Relaxed structures from a DFT study of an adlayer of OH on Si-terminated Mo3Si(110)

They can include metastable forms and reference structures, such as a clean host or a free molecule. Learned potentials proposed many of the starting structures, and made any amorphous part.

A slab (H28Mo48O28Si24), relaxed in rev-vdW-DF2 with the first 32 atoms held:
128
Lattice="11.9807 0 0 -3.9936 11.2955 0 0 0 22.5" pbc="T T F"
Si 5.99 0 6
Si 9.984 1.412 6
Si 1.997 2.824 6
Si 5.99 4.236 6
Si -1.997 5.648 6
Si 1.997 7.06 6
Si 5.99 8.472 6
Si -1.997 9.884 6
Mo 0.499 0.706 6.865
Mo 3.494 0.706 6.865
Mo -0.499 3.53 6.865
Mo 8.486 3.53 6.865
Mo 4.493 6.354 6.865
Mo 7.488 6.354 6.865
Mo 0.499 9.178 6.865
Mo 3.494 9.178 6.865
Mo 7.987 0.706 7.729
Mo 5.99 2.118 7.729
Mo 3.994 3.53 7.729
Mo 1.997 4.942 7.729
Mo 0 6.354 7.729
Mo -1.997 7.766 7.729
Mo 7.987 9.178 7.729
Mo 5.99 10.589 7.729
Mo 1.498 2.118 8.594
Mo 10.483 2.118 8.594
Mo 6.489 4.942 8.594
Mo 9.485 4.942 8.594
Mo 2.496 7.766 8.594
Mo 5.491 7.766 8.594
Mo -1.498 10.589 8.594
Mo 1.498 10.589 8.594
Si -0.002 0.025 9.468
Si 3.979 1.408 9.468
Si 8.004 2.834 9.493
Si 0.003 4.23 9.491
Si 4.005 5.674 9.455
Si 7.994 7.065 9.492
Si 0.014 8.495 9.486
Si 3.992 9.861 9.452
Mo 6.511 0.714 10.331
Mo 5.468 3.516 10.324
Mo -1.47 6.374 10.338
Mo 6.495 9.203 10.336
Mo 9.436 0.68 10.398
Mo 2.516 3.582 10.351
Mo 1.474 6.357 10.356
Mo -2.49 9.172 10.373
Mo 2.016 0.705 11.096
Mo -0.004 2.155 11.105
Mo 10.003 3.531 11.094
Mo 7.962 4.953 11.118
Mo 6.015 6.388 11.125
Mo 3.983 7.775 11.114
Mo 2.021 9.208 11.134
Mo 0.029 10.646 11.129
Mo 4.596 2.08 12.039
Mo 3.565 5.031 11.992
Mo -0.433 7.716 12.03
Mo 7.514 10.495 12.017
Mo 8.696 7.689 12.102
Mo 4.47 10.653 12.06
Mo 7.169 2.13 12.158
Mo 0.697 5.045 12.208
O 9.295 4.625 12.834
O 1.178 1.66 12.902
O 2.657 7.983 12.945
O 5.282 7.574 12.997
O 1.304 10.335 12.971
O -1.328 10.941 13.022
O 10.696 2.496 13.066
O 6.868 5.39 13.085
Si 5.671 4.155 13.159
H 8.905 3.896 13.419
Si -2.125 9.482 13.432
H 0.541 1.133 13.528
Si 1.809 3.114 13.527
H 3.005 8.68 13.545
Si 6.427 8.759 13.468
H 0.765 9.691 13.52
H -0.972 3.32 13.585
H 4.739 7.001 13.649
H 3.234 0.007 13.784
O 3.407 2.598 13.83
H 7.514 5.446 13.861
Si -1.921 5.966 13.908
O 8.888 0.152 14.023
O 11.371 0.401 14.018
O 8.466 2.514 14.017
O -0.578 8.823 13.956
Si 1.938 6.498 14.084
Si 5.943 0.426 14.176
Si 9.904 1.488 14.206
O -0.717 4.745 14.165
O 3.648 6.1 14.227
O 7.617 7.801 14.243
H 3.555 1.906 14.54
H 5.151 10.61 14.572
H 7.739 2.257 14.702
H -0.778 8.101 14.672
H 7.729 11.112 14.73
H 3.969 5.377 14.824
H 7.448 7.002 14.784
O 4.289 0.465 14.857
O 5.527 4.242 14.873
H -0.06 4.976 14.883
O 8.689 5.581 15.007
O 5.664 9.292 14.955
O -2.745 9.902 14.98
O 1.169 2.832 15.077
H 2.199 9.597 15.129
O 2.626 10.487 15.142
O 1.733 7.843 15.175
H 8.622 9.181 15.231
H 5.654 3.362 15.295
O -1.206 6.894 15.335
O 6.528 1.651 15.393
H 8.746 4.696 15.418
H 5.009 8.733 15.41
O 1.494 5.394 15.479
H 1.308 3.662 15.591
H 4.236 0.061 15.742
H 0.946 7.709 15.733
O 10.233 1.954 15.761
H 11.194 2.028 15.924
H -1.888 6.985 16.021
H 6.807 1.183 16.203
H 1.645 5.828 16.337

A slab (H28Mo48O28Si24), relaxed in rev-vdW-DF2 with the first 32 atoms held:
128
Lattice="11.9807 0 0 -3.9936 11.2955 0 0 0 22.5" pbc="T T F"
Si 5.99 0 6
Si 9.984 1.412 6
Si 1.997 2.824 6
Si 5.99 4.236 6
Si -1.997 5.648 6
Si 1.997 7.06 6
Si 5.99 8.472 6
Si -1.997 9.884 6
Mo 0.499 0.706 6.865
Mo 3.494 0.706 6.865
Mo -0.499 3.53 6.865
Mo 8.486 3.53 6.865
Mo 4.493 6.354 6.865
Mo 7.488 6.354 6.865
Mo 0.499 9.178 6.865
Mo 3.494 9.178 6.865
Mo 7.987 0.706 7.729
Mo 5.99 2.118 7.729
Mo 3.994 3.53 7.729
Mo 1.997 4.942 7.729
Mo 0 6.354 7.729
Mo -1.997 7.766 7.729
Mo 7.987 9.178 7.729
Mo 5.99 10.589 7.729
Mo 1.498 2.118 8.594
Mo 10.483 2.118 8.594
Mo 6.489 4.942 8.594
Mo 9.485 4.942 8.594
Mo 2.496 7.766 8.594
Mo 5.491 7.766 8.594
Mo -1.498 10.589 8.594
Mo 1.498 10.589 8.594
Si 4.001 1.432 9.415
Si 11.953 0.019 9.465
Si 8.004 2.838 9.502
Si -0.004 4.215 9.5
Si 3.998 5.658 9.484
Si 7.97 7.045 9.468
Si 0.018 8.45 9.47
Si 4.008 9.845 9.452
Mo 6.552 0.701 10.324
Mo -2.486 9.141 10.349
Mo 9.472 0.677 10.396
Mo 2.506 3.529 10.361
Mo 5.468 3.483 10.359
Mo 1.482 6.342 10.361
Mo -1.483 6.366 10.363
Mo 6.521 9.202 10.376
Mo 2.021 0.639 11.008
Mo 0.061 10.604 10.991
Mo 9.978 3.507 11.124
Mo 8.002 4.932 11.139
Mo 5.968 6.367 11.113
Mo 3.988 7.756 11.123
Mo 2.018 9.221 11.141
Mo 0.091 2.126 11.176
Mo 4.6 1.889 12.004
Mo 3.543 4.851 12.095
Mo 0.567 5.066 12.126
Mo -0.456 7.613 12.12
Mo 8.636 7.707 12.051
Mo 4.52 10.63 12.054
Mo 7.575 10.592 12.085
Mo 7.201 2.092 12.184
O 9.29 4.714 12.93
O 6.755 5.392 12.94
O 2.626 8.078 12.948
O 10.641 2.493 13.005
O 5.205 7.697 13.02
O 1.076 10.548 12.979
O -2.162 10.998 13.063
O 1.065 2.553 13.246
Si 5.682 4.024 13.182
Si 6.473 8.79 13.443
H -0.965 3.31 13.524
H 8.894 3.974 13.498
H 2.986 8.792 13.54
H 0.493 9.955 13.549
H 2.315 0.437 13.591
H 7.021 6.067 13.648
Si -2.287 9.357 13.551
O 3.314 1.594 13.749
Si 2.612 3.156 13.696
H 4.701 7.117 13.688
H 0.631 1.882 13.844
O 8.974 0.156 13.983
O 8.476 2.532 13.999
Si -1.739 5.923 13.997
Si 1.905 6.678 14.026
O -0.666 8.997 13.983
O 11.432 0.562 14.134
O 7.402 7.466 14.104
Si 6.148 0.345 14.157
Si 9.912 1.526 14.213
O -0.607 4.6 14.152
O 3.58 6.164 14.221
H 3.874 1.136 14.548
H 5.26 10.636 14.546
H 7.799 2.258 14.733
H -0.644 8.258 14.706
O 2.951 10.247 14.724
H 0.181 4.772 14.757
H 7.583 11.148 14.796
O 5.797 4.166 14.887
H 3.785 5.486 14.899
H 7.999 7.646 14.858
O 5.903 9.37 14.986
H 2.328 9.524 15.024
H 8.319 5.092 15.089
O 1.73 8.017 15.139
O -2.942 9.51 15.133
O 4.692 0.299 15.213
O 9.054 5.714 15.224
O 2.556 3.325 15.356
H 5.867 3.318 15.368
O 1.371 5.621 15.427
O -0.916 6.91 15.367
O 6.828 1.449 15.501
H 5.335 8.784 15.517
H 2.11 4.156 15.655
O 10.08 1.99 15.803
H 0.566 6.075 15.789
H -2.281 9.75 15.807
H 4.959 0.751 16.035
H 1.551 7.715 16.042
H 7.383 0.946 16.125
H -1.565 6.875 16.095
H 10.911 1.735 16.231

A slab (H28Mo48O28Si24), relaxed in rev-vdW-DF2 with the first 32 atoms held:
128
Lattice="11.9807 0 0 -3.9936 11.2955 0 0 0 22.5" pbc="T T F"
Si 5.99 0 6
Si 9.984 1.412 6
Si 1.997 2.824 6
Si 5.99 4.236 6
Si -1.997 5.648 6
Si 1.997 7.06 6
Si 5.99 8.472 6
Si -1.997 9.884 6
Mo 0.499 0.706 6.865
Mo 3.494 0.706 6.865
Mo -0.499 3.53 6.865
Mo 8.486 3.53 6.865
Mo 4.493 6.354 6.865
Mo 7.488 6.354 6.865
Mo 0.499 9.178 6.865
Mo 3.494 9.178 6.865
Mo 7.987 0.706 7.729
Mo 5.99 2.118 7.729
Mo 3.994 3.53 7.729
Mo 1.997 4.942 7.729
Mo 0 6.354 7.729
Mo -1.997 7.766 7.729
Mo 7.987 9.178 7.729
Mo 5.99 10.589 7.729
Mo 1.498 2.118 8.594
Mo 10.483 2.118 8.594
Mo 6.489 4.942 8.594
Mo 9.485 4.942 8.594
Mo 2.496 7.766 8.594
Mo 5.491 7.766 8.594
Mo -1.498 10.589 8.594
Mo 1.498 10.589 8.594
Si -0.002 0.02 9.466
Si 3.98 1.399 9.467
Si 8.004 2.837 9.503
Si -0.004 4.22 9.477
Si 4.008 5.671 9.451
Si 7.983 7.065 9.477
Si 0.016 8.486 9.516
Si 3.985 9.859 9.452
Mo 6.502 0.707 10.335
Mo 5.473 3.516 10.321
Mo 2.528 3.576 10.334
Mo 6.477 9.208 10.334
Mo 9.436 0.688 10.397
Mo 1.477 6.329 10.354
Mo -1.482 6.377 10.36
Mo -2.494 9.164 10.365
Mo 2.009 0.71 11.101
Mo 0.002 2.142 11.108
Mo 10.008 3.532 11.104
Mo 7.988 4.957 11.127
Mo 6.01 6.386 11.133
Mo 3.974 7.758 11.104
Mo 2.002 9.204 11.148
Mo 0.024 10.633 11.146
Mo 4.587 2.092 12.021
Mo 3.592 5.018 11.993
Mo 8.595 7.725 12.047
Mo 7.495 10.538 12
Mo 4.462 10.637 12.048
Mo 0.646 5.036 12.144
Mo 7.17 2.147 12.152
Mo -0.454 7.538 12.177
O 9.35 4.651 12.854
O 2.639 7.984 12.907
O 1.178 1.66 12.952
O 6.909 5.442 13.041
O 5.228 7.565 12.983
O 1.303 10.351 13.009
O -1.34 10.912 13.013
O 10.69 2.463 13.05
Si 5.741 4.186 13.133
H 8.914 3.954 13.443
Si 6.368 8.774 13.405
Si -2.11 9.421 13.388
H 3.039 8.627 13.534
H 0.575 1.121 13.575
Si 1.753 3.152 13.561
H -0.987 3.275 13.588
H 4.711 6.992 13.645
H 0.769 9.704 13.558
H 3.195 0.011 13.778
O 3.398 2.719 13.761
H 7.495 5.658 13.86
O 8.819 0.14 14.021
O 11.319 0.38 14.049
O 8.46 2.514 13.989
Si -1.789 5.885 14.028
O -0.593 8.821 14.021
O 3.579 5.997 14.132
Si 1.89 6.513 14.109
Si 5.907 0.488 14.193
Si 9.857 1.464 14.178
O 7.486 7.735 14.171
H 3.583 2.049 14.487
H 5.051 10.606 14.591
H 7.74 2.317 14.692
O -0.895 4.504 14.65
H -0.752 8.074 14.746
H 8.078 8.304 14.727
H 7.524 11.003 14.735
O 4.231 0.572 14.835
O 5.524 4.287 14.829
H 3.931 5.326 14.772
O 8.709 5.597 14.895
O 5.651 9.319 14.912
O -2.854 9.721 14.945
H 2.241 9.664 15.148
O 1.281 2.782 15.163
H 0.578 5.041 15.22
O 1.899 7.903 15.159
O 2.536 10.602 15.239
H 5.717 3.427 15.272
H -1.392 3.999 15.337
O 6.481 1.745 15.387
O 1.405 5.528 15.474
O -1.242 6.933 15.455
H 5.366 8.657 15.565
O 10.194 1.974 15.735
H 8.621 6.169 15.674
H -2.234 9.691 15.696
H 4.224 0.279 15.764
H 1.504 3.524 15.758
H -0.466 6.532 15.894
H 11.126 1.822 15.982
H 1.698 7.589 16.058
H 6.753 1.295 16.209

A slab (H28Mo48O28Si24), relaxed in rev-vdW-DF2 with the first 32 atoms held:
128
Lattice="11.9807 0 0 -3.9936 11.2955 0 0 0 22.5" pbc="T T F"
Si 5.99 0 6
Si 9.984 1.412 6
Si 1.997 2.824 6
Si 5.99 4.236 6
Si -1.997 5.648 6
Si 1.997 7.06 6
Si 5.99 8.472 6
Si -1.997 9.884 6
Mo 0.499 0.706 6.865
Mo 3.494 0.706 6.865
Mo -0.499 3.53 6.865
Mo 8.486 3.53 6.865
Mo 4.493 6.354 6.865
Mo 7.488 6.354 6.865
Mo 0.499 9.178 6.865
Mo 3.494 9.178 6.865
Mo 7.987 0.706 7.729
Mo 5.99 2.118 7.729
Mo 3.994 3.53 7.729
Mo 1.997 4.942 7.729
Mo 0 6.354 7.729
Mo -1.997 7.766 7.729
Mo 7.987 9.178 7.729
Mo 5.99 10.589 7.729
Mo 1.498 2.118 8.594
Mo 10.483 2.118 8.594
Mo 6.489 4.942 8.594
Mo 9.485 4.942 8.594
Mo 2.496 7.766 8.594
Mo 5.491 7.766 8.594
Mo -1.498 10.589 8.594
Mo 1.498 10.589 8.594
Si -0.002 0.028 9.467
Si 3.978 1.404 9.462
Si 8.007 2.836 9.504
Si 0.002 4.226 9.5
Si 4.003 5.671 9.451
Si 7.989 7.061 9.486
Si 0.015 8.491 9.485
Si 3.995 9.86 9.454
Mo 6.512 0.707 10.33
Mo 5.47 3.504 10.325
Mo 2.515 3.579 10.346
Mo -1.469 6.367 10.341
Mo 6.503 9.2 10.334
Mo 9.436 0.682 10.402
Mo 1.478 6.36 10.351
Mo -2.488 9.167 10.365
Mo 2.016 0.71 11.1
Mo -0.002 2.151 11.118
Mo 9.999 3.54 11.119
Mo 7.984 4.959 11.139
Mo 6.002 6.368 11.117
Mo 3.986 7.764 11.11
Mo 2.023 9.198 11.128
Mo 0.026 10.633 11.115
Mo 4.576 2.057 12.024
Mo 3.56 5.015 11.991
Mo -0.449 7.697 12.042
Mo 7.546 10.521 12.002
Mo 8.7 7.672 12.081
Mo 4.473 10.651 12.064
Mo 7.177 2.12 12.162
Mo 0.714 5.042 12.204
O 1.227 1.68 12.923
O 9.288 4.66 12.905
O 2.658 8.004 12.948
O 1.291 10.304 12.921
O 5.265 7.66 12.984
O -1.292 10.96 12.995
O 10.719 2.511 13.073
Si 5.717 4.14 13.066
O 6.841 5.43 13.067
Si 6.482 8.788 13.423
Si -2.14 9.508 13.378
H 0.604 1.134 13.549
H 8.893 3.923 13.472
H 0.745 9.675 13.483
Si 1.825 3.127 13.565
H -0.944 3.337 13.595
H 2.981 8.715 13.554
H 4.738 7.09 13.653
H 3.329 0.004 13.753
H 7.086 6.111 13.772
O 3.419 2.565 13.911
O -0.604 8.848 13.929
O 8.935 0.147 14.012
O 11.411 0.403 14.002
O 8.479 2.495 14.02
Si -1.86 5.938 13.99
Si 5.975 0.358 14.121
O -0.615 4.74 14.123
Si 1.962 6.538 14.061
O 7.486 7.552 14.138
Si 9.937 1.489 14.204
O 3.68 6.159 14.22
H 4.009 3.204 14.416
H 5.21 10.623 14.57
H 7.771 2.21 14.7
H -0.776 8.131 14.661
H 7.671 11.062 14.71
O 4.369 0.263 14.821
O 5.399 4.082 14.805
H 0.043 4.949 14.847
H 3.949 5.49 14.886
H 8.068 7.851 14.864
O 2.787 10.392 14.948
O 5.87 9.349 14.954
O -2.805 9.799 14.95
O 1.148 2.84 15.101
H 8.367 4.868 15.117
H 2.228 9.599 15.136
H 4.089 1.109 15.211
H 5.832 3.296 15.232
O 8.993 5.599 15.241
O 1.693 7.841 15.173
O -1.033 6.919 15.34
O 6.504 1.598 15.37
O 1.584 5.384 15.457
H 5.4 8.727 15.538
H 1.302 3.655 15.632
H 0.856 7.681 15.65
H -2.142 10.077 15.611
O 10.267 1.918 15.763
H 11.225 2.051 15.908
H -1.607 6.836 16.123
H 6.743 1.138 16.197
H 1.647 5.862 16.302
